Relaxed crystal structures

InTiReO7 (R3), relaxed in r2SCAN:
{"group": "R3", "cell": {"a": 5.655, "c": 21.808}, "sites": [["In", "3a", 0, 0, 0], ["Ti", "3a", 0, 0, 0.394], ["Re", "3a", 0, 0, 0.5674], ["O", "3a", 0, 0, 0.4873], ["O", "9b", 0.01, 0.4309, 0.2583], ["O", "9b", 0.0558, 0.7006, 0.0357]]}

InVMoO7 (R-3), relaxed in r2SCAN:
{"group": "R-3", "cell": {"a": 5.512, "c": 43.162}, "sites": [["In", "6c", 0, 0, 0.743], ["V", "6c", 0, 0, 0.0409], ["Mo", "6c", 0, 0, 0.4566], ["O", "3a", 0, 0, 0], ["O", "3b", 0, 0, 0.5], ["O", "18f", 0.7332, 0.0389, 0.0541], ["O", "18f", 0.0046, 0.4125, 0.1105]]}

InVMoO7 (P63), relaxed in r2SCAN:
{"group": "P6_3", "cell": {"a": 5.501, "c": 14.467}, "sites": [["In", "2a", 0, 0, 0], ["V", "2b", "1/3", "2/3", 0.1133], ["Mo", "2b", "1/3", "2/3", 0.3656], ["O", "2b", "1/3", "2/3", 0.2404], ["O", "6c", 0.0744, 0.7178, 0.0763], ["O", "6c", 0.3392, 0.0731, 0.9057]]}
